Relaxed structures from a DFT study of a free-standing 1.13 nm thick (110) film of CoSi2 (Fm-3m); 6 atomic layers, with 5 O atoms/nm² adsorbed in an ordered layer on the top face

They can include metastable forms, forms that only their symmetry keeps from distorting, and reference structures, such as a clean host or a free molecule. Many lattices were held, and may come from another functional.

A film (6 Co, 1 O and 12 Si atoms), relaxed in PBEsol:
19
Lattice="3.757 0 0 0 5.3132 0 0 0 24.4" pbc="T T F"
Co 1.886 2.66 7.473
Si 0.008 1.344 7.566
Si 0.008 3.976 7.566
Co 0.005 0.003 9.392
Si 1.883 1.346 9.362
Si 1.883 3.973 9.362
Si 3.754 1.328 11.262
Co 1.876 2.659 11.257
Si 3.754 3.99 11.262
Si 1.87 1.347 13.139
Si 1.869 3.973 13.138
Co 3.748 0.003 13.172
Si 3.741 1.12 15.068
Co 1.868 2.663 15.081
Si 3.734 4.209 15.073
O 3.749 2.664 15.647
Co 3.742 0.01 16.969
Si 1.864 1.265 17.08
Si 1.864 4.069 17.075

A film (6 Co, 1 O and 12 Si atoms), relaxed in PBEsol:
19
Lattice="3.757 0 0 0 5.3132 0 0 0 24.4" pbc="T T F"
Si 0.009 1.347 7.546
Co 1.889 2.66 7.457
Si 0.01 3.974 7.542
Si 1.885 1.341 9.335
Si 1.886 3.976 9.336
Co 0.008 0.002 9.373
Si 3.754 1.334 11.249
Co 1.876 2.658 11.215
Si 3.754 3.983 11.248
Co 3.747 0.003 13.127
Si 1.869 1.331 13.093
Si 1.868 3.987 13.092
Si 3.742 1.293 15.029
Co 1.863 2.66 14.968
Si 3.742 4.028 15.03
Si 1.861 1.417 16.869
Si 1.861 3.908 16.868
Co 3.738 0.009 17.18
O 3.746 0.03 18.804

A film (6 Co, 1 O and 12 Si atoms), relaxed in PBEsol:
19
Lattice="3.757 0 0 0 5.3132 0 0 0 24.4" pbc="T T F"
Co 1.732 2.663 7.499
Si 3.611 1.355 7.567
Si 3.611 3.97 7.567
Co 3.612 0.006 9.391
Si 1.733 1.347 9.372
Si 1.733 3.978 9.373
Si 3.619 1.347 11.247
Si 3.619 3.976 11.246
Co 1.744 2.662 11.278
Co 3.574 0.005 13.105
Si 1.717 1.352 13.155
Si 1.717 3.97 13.156
Si 3.599 1.35 14.917
Si 3.599 3.971 14.918
Co 1.71 2.661 15.206
Co 0.442 0.004 16.586
Si 2.499 1.386 17.148
Si 2.499 3.936 17.148
O 1.747 0.004 18.018

A film (6 Co, 1 O and 12 Si atoms), relaxed in PBEsol:
19
Lattice="3.757 0 0 0 5.3132 0 0 0 24.4" pbc="T T F"
Si 0.008 1.334 7.536
Co 1.885 2.651 7.458
Si 0.004 3.965 7.541
Si 1.881 1.334 9.339
Si 1.882 3.967 9.336
Co 0.005 5.308 9.366
Si 3.749 1.33 11.237
Co 1.87 2.653 11.228
Si 3.746 3.972 11.234
Si 1.867 1.327 13.11
Si 1.862 3.98 13.108
Co 3.743 5.303 13.1
Si 3.742 1.33 14.929
Co 1.857 2.651 15.035
Si 3.711 4.031 15.012
Si 1.823 4.162 16.703
Co 3.625 0.121 16.857
Si 1.81 1.442 16.949
O 0.593 1.476 18.036

A film (6 Co, 1 O and 12 Si atoms), relaxed in PBEsol:
19
Lattice="3.757 0 0 0 5.3132 0 0 0 24.4" pbc="T T F"
Co 1.884 2.667 7.469
Si 0.006 1.344 7.561
Si 0.006 3.99 7.561
Co 0.006 0.01 9.394
Si 1.884 1.356 9.356
Si 1.884 3.978 9.356
Co 1.884 2.667 11.245
Si 0.006 1.333 11.267
Si 0.006 4.001 11.267
Si 1.884 1.329 13.115
Si 1.884 4.005 13.115
Co 0.006 0.01 13.165
Si 0.006 1.349 15.049
Co 1.884 2.667 14.966
Si 0.006 3.985 15.049
Co 0.006 0.01 16.842
Si 1.884 1.357 16.893
Si 1.884 3.977 16.893
O 1.884 2.667 17.975

A film (6 Co, 1 O and 12 Si atoms), relaxed in r2SCAN:
19
Lattice="3.757 0 0 0 5.3132 0 0 0 24.4" pbc="T T F"
Co 1.884 2.667 7.466
Si 0.006 1.344 7.567
Si 0.006 3.989 7.567
Co 0.006 0.01 9.395
Si 1.884 1.353 9.353
Si 1.884 3.98 9.353
Co 1.884 2.667 11.242
Si 0.006 1.338 11.268
Si 0.006 3.996 11.268
Si 1.884 1.326 13.116
Si 1.884 4.008 13.116
Co 0.006 0.01 13.161
Co 1.884 2.667 14.966
Si 0.006 1.349 15.053
Si 0.006 3.985 15.053
Co 0.006 0.01 16.849
Si 1.884 1.363 16.889
Si 1.884 3.971 16.889
O 1.884 2.667 17.963
